Relaxed crystal structures

Cs2KNiF6 (Fm-3m), relaxed in r2SCAN:
{"group": "Fm-3m", "cell": {"a": 8.919}, "sites": [["Cs", "8c", 0.25, 0.25, 0.25], ["K", "4a", 0, 0, 0], ["Ni", "4b", 0.5, 0.5, 0.5], ["F", "24e", 0.2888, 0, 0]]}

KNiF5 (P21), relaxed in r2SCAN:
{"group": "P2_1", "cell": {"a": 5.756, "b": 4.722, "c": 7.078, "beta": 106.42}, "sites": [["K", "2a", 0.702, 0.705, 0.3192], ["Ni", "2a", 0.1531, 0.3205, 0.1651], ["F", "2a", 0.8886, 0.5016, 0.9983], ["F", "2a", 0.3997, 0.1525, 0.3262], ["F", "2a", 0.2071, 0.6128, 0.3198], ["F", "2a", 0.3462, 0.455, 0.0344], ["F", "2a", 0.9603, 0.1893, 0.3011]]}

KZnNiF7 (Imma), relaxed in r2SCAN:
{"group": "Imma", "cell": {"a": 7.138, "b": 10.199, "c": 7.561}, "sites": [["K", "4d", 0.25, 0.25, 0.75], ["Zn", "4c", 0.25, 0.25, 0.25], ["Ni", "4b", 0, 0, 0.5], ["F", "4e", 0, 0.25, 0.1524], ["F", "8h", 0, 0.4378, 0.7183], ["F", "16j", 0.1785, 0.3843, 0.4426]]}

KMgNiF7 (Imma), relaxed in r2SCAN:
{"group": "Imma", "cell": {"a": 7.11, "b": 10.145, "c": 7.51}, "sites": [["K", "4d", 0.25, 0.25, 0.75], ["Mg", "4c", 0.25, 0.25, 0.25], ["Ni", "4b", 0, 0, 0.5], ["F", "4e", 0, 0.25, 0.1542], ["F", "8h", 0, 0.4387, 0.7201], ["F", "16j", 0.1788, 0.3841, 0.443]]}

KMgNiF7 (C2/m), relaxed in r2SCAN:
{"group": "C2/m", "cell": {"a": 8.989, "b": 6.241, "c": 9.93, "beta": 110.96}, "sites": [["K", "4i", 0.269, 0, 0.3714], ["Mg", "4e", 0.25, 0.25, 0], ["Ni", "4i", 0.5999, 0, 0.2521], ["F", "4i", 0.3932, 0, 0.125], ["F", "4i", 0.1273, 0, 0.9304], ["F", "8j", 0.647, 0.2083, 0.1487], ["F", "4i", 0.7944, 0, 0.3756], ["F", "8j", 0.5487, 0.1955, 0.3554]]}

KNiF5 (C2/c), relaxed in r2SCAN:
{"group": "C2/c", "cell": {"a": 7.385, "b": 7.428, "c": 6.913, "beta": 86.36}, "sites": [["K", "4e", 0, 0.5383, 0.25], ["Ni", "4a", 0, 0, 0], ["F", "4e", 0, 0.9188, 0.25], ["F", "8f", 0.0649, 0.7786, 0.9353], ["F", "8f", 0.7694, 0.9406, 0.995]]}

K2NaNiF6 (Fm-3m), relaxed in r2SCAN:
{"group": "Fm-3m", "cell": {"a": 8.155}, "sites": [["K", "8c", 0.25, 0.25, 0.25], ["Na", "4b", 0.5, 0.5, 0.5], ["Ni", "4a", 0, 0, 0], ["F", "24e", 0.2292, 0, 0]]}

KMgNiF7 (C2/m), relaxed in r2SCAN:
{"group": "C2/m", "cell": {"a": 8.54, "b": 6.553, "c": 8.83, "beta": 84.92}, "sites": [["K", "4h", 0, 0.2588, 0.5], ["Mg", "4i", 0.1276, 0, 0.8883], ["Ni", "4i", 0.2625, 0, 0.2483], ["F", "4i", 0.281, 0, 0.0484], ["F", "4i", 0.0482, 0, 0.2664], ["F", "4i", 0.4663, 0, 0.2541], ["F", "4i", 0.2475, 0, 0.4524], ["F", "8j", 0.2618, 0.2747, 0.2538], ["F", "4g", 0, 0.1943, 0]]}

KMgNiF7 (P-1), relaxed in r2SCAN:
{"group": "P-1", "cell": {"a": 5.135, "b": 5.018, "c": 9.686, "alpha": 89.97, "beta": 88.53, "gamma": 89.96}, "sites": [["K", "2i", 0.2519, 0.272, 0.4885], ["Mg", "2i", 0.2681, 0.7548, 0.1853], ["Ni", "2i", 0.768, 0.2486, 0.1804], ["F", "2i", 0.0666, 0.0847, 0.1406], ["F", "2i", 0.4713, 0.4141, 0.2254], ["F", "2i", 0.9411, 0.54, 0.2307], ["F", "2i", 0.5954, 0.9557, 0.1365], ["F", "2i", 0.7833, 0.1467, 0.3534], ["F", "2i", 0.7499, 0.3691, 0.0078], ["F", "2i", 0.2765, 0.7959, 0.3803]]}
